Relaxed structures from a DFT study of these cases:
- rutile TiO2 with 1 Sc for Ti and 1 interstitial H in 16 formula units; lowest arrangement found, stress-free
- anatase TiO2 with 1 Sc for Ti and 1 interstitial H in 16 formula units; lowest arrangement found, stress-free

They can include metastable forms, forms that only their symmetry keeps from distorting, and reference structures, such as a clean host or a free molecule. Many lattices were held, and may come from another functional. Learned potentials proposed many of the starting structures, and made any amorphous part.

A crystal, started in the rutile structure (1 H, 32 O, 1 Sc and 15 Ti atoms), loosely relaxed in PBEsol with the lattice free:
49
Lattice="4.6591 4.583 5.9183 4.6581 4.5859 -5.9198 -4.6445 4.5713 -5.9205" pbc="T T T"
O 0.908 8.22 -10.336
Ti 0.034 9.126 -8.876
O 1.467 10.524 -8.875
O 0.919 8.191 -7.431
Ti 2.395 7.005 -7.332
Ti 4.614 4.655 -5.973
O -3.215 5.963 -5.922
O 1.454 5.95 -5.945
O 3.232 7.796 -5.916
O 1.469 10.527 -5.925
Ti 2.314 6.799 -4.461
O 0.889 3.666 -4.445
O -0.895 5.513 -4.433
O 3.777 5.489 -4.433
O 0.901 8.234 -4.444
O 5.521 8.236 -4.434
O 3.777 10.096 -4.438
O 1.411 5.911 -3.078
O 3.209 7.792 -3.063
O 3.213 3.209 -2.958
Ti -0.032 4.651 -2.979
Ti 4.464 9.125 -2.988
Ti 0.129 9.161 -2.976
O 1.46 10.542 -2.957
O -1.425 3.213 -2.942
H 6.834 9.572 -2.938
O 6.222 10.358 -2.939
O 0.91 3.699 -1.474
O 3.838 5.438 -1.48
O -0.857 5.529 -1.484
Sc 2.32 6.831 -1.48
Ti 6.981 6.874 -1.465
O 5.505 8.224 -1.477
O 0.843 8.278 -1.473
O 3.764 10.07 -1.482
Ti 2.302 2.357 -1.443
Ti 4.712 9.169 -0.054
O 3.216 3.208 0.003
Ti 0.105 4.631 0.033
Ti 4.626 4.633 0.031
O 7.857 7.811 0
O 1.441 5.929 0.133
O 3.261 7.821 0.09
Ti 2.371 7.004 1.448
Ti 2.319 2.298 1.511
O 3.802 5.499 1.479
Ti 6.959 6.952 1.479
O 3.148 3.284 2.961
O 3.779 5.524 4.439

A crystal, started in the rutile structure (1 H, 32 O, 1 Sc and 15 Ti atoms), loosely relaxed in PBEsol with the lattice free:
49
Lattice="4.6415 4.5703 5.9167 4.6378 4.5684 -5.9124 -4.6588 4.5858 -5.9152" pbc="T T T"
O 0.865 8.247 -10.348
O 1.385 10.536 -8.87
Ti -0.032 9.136 -8.838
Ti 2.433 6.87 -7.396
O 0.811 8.185 -7.399
O -0.795 5.704 -7.316
H -0.18 6.485 -7.271
O -3.215 5.933 -5.94
O 1.437 5.946 -5.922
O 3.18 7.79 -5.91
O 1.412 10.502 -5.914
Ti 4.595 13.669 -5.876
O 5.541 8.194 -4.578
Ti 2.291 6.813 -4.464
O 3.726 10.091 -4.521
O 0.877 3.653 -4.402
O -0.899 5.503 -4.431
O 3.741 5.48 -4.444
O 0.84 8.228 -4.436
Ti 2.375 11.408 -4.433
O -1.436 3.237 -2.963
O 3.184 3.196 -2.963
O 1.407 5.94 -2.96
O 3.129 7.748 -2.954
Sc 4.674 9.081 -2.969
O 1.434 10.499 -2.956
O 6.133 10.564 -2.961
Ti -0.07 4.68 -2.947
Ti -0.04 9.082 -2.949
Ti 2.122 2.323 -1.505
O 0.848 3.677 -1.502
O -0.914 5.518 -1.491
O 3.742 5.487 -1.481
Ti 6.874 6.826 -1.491
Ti 2.335 6.884 -1.5
O 0.84 8.225 -1.488
O 5.546 8.188 -1.357
O 3.183 3.215 -0.006
Ti 0.002 4.627 0.008
Ti 4.626 4.576 0.025
O 1.424 5.968 0.003
O 3.19 7.82 -0.034
O 7.844 7.767 0.007
Ti 4.688 9.03 0.106
Ti 2.328 2.313 1.416
O 3.757 5.501 1.472
Ti 2.298 6.834 1.502
O 3.168 3.215 2.947
O 3.77 5.496 4.433

A crystal, started in the rutile structure (1 H, 32 O, 1 Sc and 15 Ti atoms), loosely relaxed in PBEsol with the lattice free:
49
Lattice="4.5518 4.6154 5.9242 4.5443 4.6196 -5.9216 -4.614 4.6818 -5.9274" pbc="T T T"
O 0.794 8.456 -10.39
O -1.438 7.859 -8.889
Ti 0.033 9.274 -8.937
Ti -2.29 6.847 -7.41
Ti 2.243 7.02 -7.369
O 0.844 8.425 -7.415
Ti 2.248 11.536 -7.398
Ti 4.473 4.666 -5.915
O 1.323 6.083 -5.904
O -1.416 7.838 -5.93
O 3.153 7.858 -5.909
O 3.091 12.5 -5.929
Ti 0.06 9.231 -5.833
Ti -2.244 6.954 -4.476
O 5.46 8.415 -4.451
O 0.865 3.745 -4.442
O -0.982 5.53 -4.447
O 3.609 5.513 -4.437
Ti 2.272 6.917 -4.414
O 0.865 8.394 -4.419
O 3.611 10.193 -4.449
Ti 2.296 11.577 -4.411
O 1.312 6.102 -2.989
O 3.158 7.848 -2.983
O -1.442 7.864 -2.967
O -1.363 3.254 -2.85
Ti -0.004 4.61 -2.932
O 5.865 6.052 -2.946
Ti 4.626 9.261 -2.945
O 5.856 10.681 -2.848
O 0.953 3.814 -1.487
H 2.662 4.795 -1.469
O 3.451 5.402 -1.488
O -0.976 5.557 -1.495
Ti 2.16 7.148 -1.503
O 5.445 8.378 -1.479
O 0.815 8.455 -1.487
O 3.583 10.158 -1.488
O 1.282 6.093 -0.131
O 3.182 7.874 -0.126
O 1.342 1.438 0.006
Ti 0.037 4.667 0.017
O 5.894 6.027 -0.015
Ti 4.583 9.221 0.023
O 3.674 5.438 1.465
Sc 2.263 6.942 1.466
Ti 4.469 4.661 2.972
O 5.906 6.039 2.953
O 3.612 5.52 4.445

A crystal, started in the rutile structure (1 H, 32 O, 1 Sc and 15 Ti atoms), relaxed in PBEsol with the lattice free:
49
Lattice="4.5479 4.6252 5.9194 4.5496 4.6244 -5.9201 -4.6012 4.6779 -5.9188" pbc="T T T"
Ti -0.053 9.296 -11.769
O 0.881 8.402 -10.369
O -1.406 7.814 -8.886
Ti -0.028 9.262 -8.822
O 0.886 8.38 -7.411
Ti 2.244 6.952 -7.342
Ti -0.156 4.699 -5.965
O 1.323 6.081 -5.942
O -1.418 7.838 -5.928
O 3.179 7.839 -5.943
O 3.131 12.456 -5.917
O 1.065 3.845 -4.456
H 1.848 4.462 -4.447
O 3.568 5.439 -4.447
O -0.967 5.538 -4.442
Ti -2.38 6.935 -4.429
Ti 2.221 7.049 -4.441
O 0.866 8.416 -4.444
O 5.466 8.36 -4.442
O 3.616 10.126 -4.442
Ti 2.266 11.401 -4.436
O 1.295 6.062 -3.08
O 3.212 7.859 -3.071
O -1.348 3.229 -2.959
O 5.913 6.035 -2.963
O -1.437 7.857 -2.958
Ti 4.569 9.229 -2.95
O 5.894 10.687 -2.953
Ti -0.111 4.753 -2.899
Ti 2.252 2.389 -1.503
O 0.917 3.787 -1.493
O 3.673 5.435 -1.482
O -0.923 5.559 -1.459
Sc 2.255 6.955 -1.476
O 5.429 8.37 -1.476
O 0.816 8.454 -1.48
O 3.584 10.135 -1.507
Ti 6.808 7.01 -1.444
O 1.347 1.433 -0.004
Ti 4.497 4.604 0.043
Ti 0.074 4.655 0.013
O 5.916 6.039 -0.008
O 1.32 6.042 0.116
O 3.238 7.865 0.126
O 3.627 5.497 1.469
Ti 2.277 6.96 1.546
Ti 4.506 4.605 3.047
O 5.895 6.058 2.958
O 3.603 5.512 4.437

A crystal, started in the rutile structure (1 H, 32 O, 1 Sc and 15 Ti atoms), relaxed in r2SCAN+rVV10 with the lattice free:
49
Lattice="4.5432 4.6177 5.9391 4.5442 4.6172 -5.9395 -4.5948 4.6689 -5.9388" pbc="T T T"
Ti -0.049 9.277 -11.835
O 0.881 8.389 -10.399
O -1.402 7.804 -8.913
Ti -0.033 9.256 -8.884
Ti 2.238 6.944 -7.377
O 0.887 8.367 -7.427
Ti -0.151 4.697 -5.987
O 1.323 6.069 -5.955
O 3.177 7.826 -5.956
O -1.413 7.823 -5.944
O 3.126 12.438 -5.932
O 1.053 3.829 -4.464
H 1.822 4.436 -4.456
O 3.578 5.44 -4.451
O -0.967 5.53 -4.454
Ti 2.223 7.035 -4.458
O 5.464 8.348 -4.453
O 0.869 8.401 -4.451
O 3.612 10.109 -4.452
Ti 2.27 11.383 -4.454
Ti -2.369 6.927 -4.449
O 1.293 6.047 -3.086
O 3.211 7.848 -3.076
O -1.346 3.221 -2.964
O 5.909 6.029 -2.967
O -1.432 7.844 -2.963
Ti 4.564 9.21 -2.963
O 5.887 10.672 -2.955
Ti -0.112 4.747 -2.908
Ti 2.252 2.378 -1.513
O 0.918 3.782 -1.493
O 3.671 5.425 -1.484
O -0.923 5.55 -1.461
Sc 2.252 6.943 -1.48
Ti 6.798 6.994 -1.452
O 0.817 8.444 -1.482
O 5.422 8.357 -1.477
O 3.575 10.119 -1.507
O 1.345 1.434 0
Ti 0.07 4.638 0.01
Ti 4.503 4.59 0.015
O 5.909 6.028 -0.003
O 1.316 6.031 0.119
O 3.237 7.852 0.129
O 3.623 5.486 1.478
Ti 2.279 6.942 1.542
Ti 4.499 4.602 3.033
O 5.889 6.051 2.969
O 3.601 5.503 4.457

A crystal, started in the rutile structure (1 H, 32 O, 1 Sc and 15 Ti atoms), relaxed in LDA with the lattice free:
49
Lattice="4.4949 4.5945 5.8749 4.4961 4.5944 -5.8758 -4.5418 4.6418 -5.8749" pbc="T T T"
Ti -0.049 9.219 -11.727
O 0.882 8.356 -10.285
O -1.372 7.747 -8.818
Ti -0.037 9.201 -8.793
Ti 2.224 6.908 -7.307
O 0.884 8.332 -7.344
Ti -0.127 4.671 -5.92
O 1.296 6.05 -5.89
O -1.387 7.769 -5.875
O 3.159 7.78 -5.89
O 3.108 12.359 -5.867
O 1.08 3.838 -4.413
H 1.88 4.448 -4.406
O 3.491 5.384 -4.403
O -0.965 5.486 -4.405
Ti -2.338 6.885 -4.401
Ti 2.205 6.992 -4.412
O 5.419 8.313 -4.404
O 0.868 8.365 -4.401
O 3.566 10.049 -4.403
Ti 2.243 11.334 -4.405
O 1.267 6.034 -3.046
O 3.191 7.796 -3.043
O -1.319 3.197 -2.925
Ti -0.095 4.716 -2.879
O 5.826 6.004 -2.933
O -1.404 7.789 -2.934
Ti 4.518 9.167 -2.932
O 5.815 10.626 -2.921
Ti 2.228 2.352 -1.49
O 0.92 3.767 -1.48
O 3.611 5.389 -1.47
Sc 2.234 6.913 -1.462
O 5.38 8.323 -1.456
O 0.819 8.404 -1.465
O 3.529 10.06 -1.491
O -0.924 5.512 -1.44
Ti 6.726 6.945 -1.441
O 1.312 1.431 -0.001
Ti 0.065 4.612 0.01
Ti 4.454 4.566 0.006
O 5.827 6.007 -0.004
O 1.296 6.013 0.12
O 3.219 7.801 0.133
O 3.572 5.45 1.467
Ti 2.251 6.914 1.519
O 5.809 6.028 2.94
Ti 4.449 4.577 2.978
O 3.548 5.465 4.411
